Relaxed structures from a DFT study of these cases:
- Ag in place of one Ru atom in the top plane of the Ru(10-10) surface
- Ag in place of one Ru atom 0.7 Å below the Ru(10-10) surface
- Ag in place of one Ru atom 3.0 Å below the Ru(10-10) surface
- Ag in place of one Ru atom 4.6 Å below the Ru(10-10) surface

They can include metastable forms, forms that only their symmetry keeps from distorting, and reference structures, such as a clean host or a free molecule. Many lattices were held, and may come from another functional. Learned potentials proposed many of the starting structures, and made any amorphous part.

A slab (60 Ru atoms), relaxed in rev-vdW-DF2 with the first 18 atoms held:
60
Lattice="8.127 0 0 0 8.5463 0 0 0 23.7" pbc="T T F"
Ru 1.355 1.068 5.5
Ru 4.064 1.068 5.5
Ru 6.772 1.068 5.5
Ru 1.355 5.341 5.5
Ru 4.064 5.341 5.5
Ru 6.772 5.341 5.5
Ru 0 3.205 6.282
Ru 2.709 3.205 6.282
Ru 5.418 3.205 6.282
Ru 0 7.478 6.282
Ru 2.709 7.478 6.282
Ru 5.418 7.478 6.282
Ru 0 1.068 7.846
Ru 2.709 1.068 7.846
Ru 5.418 1.068 7.846
Ru 0 5.341 7.846
Ru 2.709 5.341 7.846
Ru 5.418 5.341 7.846
Ru 1.354 3.205 8.595
Ru 4.063 3.205 8.595
Ru 6.772 3.205 8.595
Ru 1.354 7.478 8.595
Ru 4.063 7.478 8.595
Ru 6.772 7.478 8.595
Ru 1.354 1.068 10.178
Ru 4.063 1.068 10.178
Ru 6.772 1.068 10.178
Ru 1.354 5.342 10.178
Ru 4.062 5.342 10.178
Ru 6.772 5.342 10.178
Ru 2.708 3.205 10.951
Ru 5.417 3.205 10.951
Ru 8.126 3.205 10.951
Ru 2.708 7.478 10.952
Ru 5.417 7.478 10.951
Ru 8.126 7.478 10.951
Ru 2.707 1.069 12.54
Ru 5.416 1.069 12.54
Ru 8.125 1.069 12.54
Ru 2.707 5.342 12.54
Ru 5.416 5.342 12.54
Ru 8.125 5.342 12.54
Ru 1.352 3.206 13.305
Ru 4.061 3.206 13.305
Ru 6.77 3.206 13.305
Ru 1.352 7.479 13.305
Ru 4.061 7.479 13.305
Ru 6.77 7.479 13.305
Ru 1.353 1.069 14.858
Ru 4.062 1.069 14.858
Ru 6.771 1.069 14.858
Ru 1.353 5.343 14.858
Ru 4.062 5.342 14.858
Ru 6.771 5.342 14.858
Ru 2.707 3.207 15.542
Ru 5.416 3.206 15.542
Ru 8.125 3.206 15.542
Ru 2.707 7.48 15.543
Ru 5.416 7.479 15.542
Ru 8.124 7.479 15.542

A slab (1 Ag and 59 Ru atoms), relaxed in rev-vdW-DF2 with the first 18 atoms held:
60
Lattice="8.127 0 0 0 8.5463 0 0 0 23.7" pbc="T T F"
Ru 1.355 1.068 5.5
Ru 4.064 1.068 5.5
Ru 6.772 1.068 5.5
Ru 1.355 5.341 5.5
Ru 4.064 5.341 5.5
Ru 6.772 5.341 5.5
Ru 0 3.205 6.282
Ru 2.709 3.205 6.282
Ru 5.418 3.205 6.282
Ru 0 7.478 6.282
Ru 2.709 7.478 6.282
Ru 5.418 7.478 6.282
Ru 0 1.068 7.846
Ru 2.709 1.068 7.846
Ru 5.418 1.068 7.846
Ru 0 5.341 7.846
Ru 2.709 5.341 7.846
Ru 5.418 5.341 7.846
Ru 1.355 3.205 8.595
Ru 4.063 3.205 8.594
Ru 6.772 3.205 8.594
Ru 1.355 7.478 8.595
Ru 4.061 7.478 8.595
Ru 6.775 7.478 8.595
Ru 1.354 1.06 10.18
Ru 4.064 1.072 10.18
Ru 6.772 1.072 10.18
Ru 1.355 5.35 10.18
Ru 4.064 5.339 10.18
Ru 6.772 5.339 10.179
Ru 0 3.205 10.949
Ru 2.709 3.205 10.949
Ru 5.418 3.205 10.954
Ru 2.722 7.478 10.969
Ru 5.418 7.478 10.955
Ru 8.115 7.478 10.969
Ru 2.719 1.069 12.538
Ru 5.419 1.064 12.546
Ru 8.12 1.07 12.538
Ru 2.718 5.341 12.538
Ru 5.419 5.346 12.545
Ru 8.12 5.341 12.538
Ru 1.356 3.205 13.288
Ru 4.065 3.205 13.297
Ru 6.774 3.206 13.298
Ru 1.355 7.479 13.306
Ru 4.069 7.478 13.289
Ru 6.769 7.478 13.289
Ru 4.065 5.324 14.85
Ru 1.355 1.096 14.855
Ru 4.065 1.087 14.851
Ru 6.773 1.087 14.851
Ru 1.355 5.315 14.855
Ru 6.773 5.324 14.85
Ru 0.006 3.205 15.55
Ru 2.705 3.205 15.549
Ru 5.419 3.206 15.537
Ru 0.065 7.479 15.532
Ru 2.646 7.479 15.532
Ag 5.419 7.478 15.914

A slab (1 Ag and 59 Ru atoms), relaxed in rev-vdW-DF2 with the first 18 atoms held:
60
Lattice="8.127 0 0 0 8.5463 0 0 0 23.7" pbc="T T F"
Ru 1.355 1.068 5.5
Ru 4.064 1.068 5.5
Ru 6.772 1.068 5.5
Ru 1.355 5.341 5.5
Ru 4.064 5.341 5.5
Ru 6.772 5.341 5.5
Ru 0 3.205 6.282
Ru 2.709 3.205 6.282
Ru 5.418 3.205 6.282
Ru 0 7.478 6.282
Ru 2.709 7.478 6.282
Ru 5.418 7.478 6.282
Ru 0 1.068 7.846
Ru 2.709 1.068 7.846
Ru 5.418 1.068 7.846
Ru 0 5.341 7.846
Ru 2.709 5.341 7.846
Ru 5.418 5.341 7.846
Ru 1.355 3.205 8.592
Ru 4.064 3.203 8.6
Ru 6.772 3.203 8.6
Ru 1.354 7.478 8.592
Ru 4.064 7.48 8.6
Ru 6.772 7.48 8.6
Ru 1.354 1.068 10.174
Ru 4.051 1.068 10.201
Ru 6.785 1.068 10.202
Ru 1.355 5.341 10.177
Ru 4.062 5.341 10.183
Ru 6.774 5.341 10.183
Ru 0.006 3.207 10.945
Ru 2.703 3.207 10.945
Ru 5.418 3.205 10.944
Ru 0.006 7.475 10.945
Ru 2.703 7.476 10.945
Ru 5.418 7.478 10.944
Ru 0.005 1.068 12.534
Ru 2.704 1.068 12.534
Ru 5.418 1.068 12.546
Ru 0.008 5.341 12.543
Ru 2.703 5.341 12.542
Ru 5.419 5.341 12.528
Ru 1.355 3.175 13.338
Ru 4.064 3.21 13.294
Ru 6.773 3.21 13.294
Ru 1.355 7.508 13.338
Ru 4.064 7.473 13.294
Ru 6.773 7.472 13.294
Ru 1.355 5.341 14.822
Ru 4.049 1.068 14.856
Ru 6.787 1.068 14.855
Ru 4.081 5.341 14.865
Ru 6.757 5.341 14.865
Ru 5.419 3.186 15.541
Ru 2.734 3.254 15.5
Ru 8.105 3.253 15.5
Ru 2.734 7.428 15.5
Ru 8.105 7.429 15.5
Ru 5.419 7.496 15.541
Ag 1.356 1.067 16.32

A slab (1 Ag and 59 Ru atoms), relaxed in rev-vdW-DF2 with the first 18 atoms held:
60
Lattice="8.127 0 0 0 8.5463 0 0 0 23.7" pbc="T T F"
Ru 1.355 1.068 5.5
Ru 4.064 1.068 5.5
Ru 6.772 1.068 5.5
Ru 1.355 5.341 5.5
Ru 4.064 5.341 5.5
Ru 6.772 5.341 5.5
Ru 0 3.205 6.282
Ru 2.709 3.205 6.282
Ru 5.418 3.205 6.282
Ru 0 7.478 6.282
Ru 2.709 7.478 6.282
Ru 5.418 7.478 6.282
Ru 0 1.068 7.846
Ru 2.709 1.068 7.846
Ru 5.418 1.068 7.846
Ru 0 5.341 7.846
Ru 2.709 5.341 7.846
Ru 5.418 5.341 7.846
Ru 1.354 3.205 8.593
Ru 4.064 3.203 8.599
Ru 6.772 3.203 8.599
Ru 1.354 7.478 8.593
Ru 4.064 7.48 8.599
Ru 6.772 7.48 8.599
Ru 1.354 1.068 10.179
Ru 4.05 1.068 10.202
Ru 6.786 1.068 10.202
Ru 1.354 5.341 10.18
Ru 4.06 5.341 10.182
Ru 6.776 5.341 10.182
Ru 5.418 3.201 10.946
Ru 5.418 7.48 10.946
Ru 0.005 3.207 10.952
Ru 2.703 3.207 10.952
Ru 0.005 7.475 10.952
Ru 2.703 7.475 10.952
Ru 2.71 1.067 12.526
Ru 8.126 1.067 12.526
Ru 0.004 5.34 12.539
Ru 2.705 5.34 12.539
Ru 5.418 5.34 12.52
Ru 5.418 1.067 12.551
Ru 1.354 3.21 13.337
Ru 4.058 3.21 13.299
Ru 6.778 3.21 13.299
Ru 1.355 7.469 13.338
Ru 4.058 7.47 13.299
Ru 6.778 7.47 13.3
Ru 4.092 1.066 14.858
Ru 6.745 1.066 14.858
Ru 1.354 5.34 14.852
Ru 4.099 5.339 14.858
Ru 6.737 5.339 14.858
Ag 1.355 1.066 15.174
Ru 5.418 3.195 15.549
Ru 5.418 7.483 15.55
Ru 2.778 3.302 15.553
Ru 8.058 3.301 15.553
Ru 2.778 7.377 15.554
Ru 8.058 7.378 15.554

A slab (1 Ag and 59 Ru atoms), relaxed in rev-vdW-DF2 with the first 18 atoms held:
60
Lattice="8.127 0 0 0 8.5463 0 0 0 23.7" pbc="T T F"
Ru 1.355 1.068 5.5
Ru 4.064 1.068 5.5
Ru 6.772 1.068 5.5
Ru 1.355 5.341 5.5
Ru 4.064 5.341 5.5
Ru 6.772 5.341 5.5
Ru 0 3.205 6.282
Ru 2.709 3.205 6.282
Ru 5.418 3.205 6.282
Ru 0 7.478 6.282
Ru 2.709 7.478 6.282
Ru 5.418 7.478 6.282
Ru 0 1.068 7.846
Ru 2.709 1.068 7.846
Ru 5.418 1.068 7.846
Ru 0 5.341 7.846
Ru 2.709 5.341 7.846
Ru 5.418 5.341 7.846
Ru 1.359 3.207 8.591
Ru 4.063 3.207 8.599
Ru 6.768 3.207 8.591
Ru 1.359 7.475 8.591
Ru 4.063 7.476 8.599
Ru 6.768 7.475 8.591
Ru 1.372 1.069 10.151
Ru 4.064 1.069 10.19
Ru 6.755 1.068 10.151
Ru 1.365 5.342 10.175
Ru 4.063 5.342 10.187
Ru 6.762 5.342 10.175
Ru 0 3.253 10.934
Ru 0 7.43 10.934
Ru 2.706 3.207 10.964
Ru 5.421 3.207 10.964
Ru 2.706 7.477 10.964
Ru 5.421 7.477 10.964
Ag -0.001 1.069 12.527
Ru 0 5.341 12.542
Ru 2.715 5.342 12.544
Ru 5.411 5.342 12.545
Ru 2.753 1.068 12.564
Ru 5.372 1.068 12.564
Ru 4.063 3.214 13.323
Ru 1.372 3.253 13.33
Ru 6.753 3.253 13.331
Ru 1.372 7.43 13.33
Ru 6.754 7.43 13.331
Ru 4.063 7.469 13.323
Ru 1.369 1.069 14.929
Ru 4.063 1.069 14.878
Ru 6.757 1.068 14.929
Ru 1.364 5.342 14.878
Ru 4.062 5.342 14.886
Ru 6.761 5.342 14.878
Ru -0.001 3.222 15.545
Ru 0 7.462 15.545
Ru 2.697 3.2 15.567
Ru 5.428 3.2 15.567
Ru 2.697 7.483 15.567
Ru 5.428 7.483 15.567

A slab (1 Ag and 59 Ru atoms), relaxed in rev-vdW-DF2 with the first 18 atoms held:
60
Lattice="8.127 0 0 0 8.5463 0 0 0 23.7" pbc="T T F"
Ru 1.355 1.068 5.5
Ru 4.064 1.068 5.5
Ru 6.772 1.068 5.5
Ru 1.355 5.341 5.5
Ru 4.064 5.341 5.5
Ru 6.772 5.341 5.5
Ru 0 3.205 6.282
Ru 2.709 3.205 6.282
Ru 5.418 3.205 6.282
Ru 0 7.478 6.282
Ru 2.709 7.478 6.282
Ru 5.418 7.478 6.282
Ru 0 1.068 7.846
Ru 2.709 1.068 7.846
Ru 5.418 1.068 7.846
Ru 0 5.341 7.846
Ru 2.709 5.341 7.846
Ru 5.418 5.341 7.846
Ru 1.356 3.205 8.587
Ru 4.063 3.205 8.596
Ru 6.771 3.205 8.587
Ru 1.366 7.478 8.561
Ru 4.063 7.478 8.602
Ru 6.761 7.478 8.561
Ru 1.37 1.122 10.176
Ru 4.064 1.078 10.186
Ru 6.757 1.122 10.176
Ru 1.37 5.288 10.176
Ru 4.064 5.332 10.186
Ru 6.757 5.288 10.176
Ru 0 3.205 10.965
Ru 2.717 3.205 10.969
Ru 5.41 3.205 10.969
Ag 0 7.478 10.956
Ru 2.755 7.478 10.953
Ru 5.372 7.478 10.953
Ru 0 1.116 12.575
Ru 2.706 1.073 12.552
Ru 5.422 1.073 12.551
Ru 0 5.294 12.576
Ru 2.706 5.337 12.552
Ru 5.422 5.337 12.552
Ru 1.365 3.205 13.336
Ru 4.064 3.205 13.32
Ru 6.762 3.205 13.336
Ru 4.064 7.478 13.316
Ru 1.377 7.478 13.352
Ru 6.75 7.478 13.352
Ru 1.357 1.074 14.885
Ru 4.064 1.078 14.877
Ru 6.772 1.074 14.885
Ru 1.357 5.336 14.885
Ru 4.064 5.333 14.877
Ru 6.771 5.336 14.884
Ru 2.698 7.479 15.544
Ru 5.429 7.479 15.544
Ru 0 3.206 15.569
Ru 2.712 3.205 15.573
Ru 5.415 3.205 15.573
Ru 0 7.479 15.557
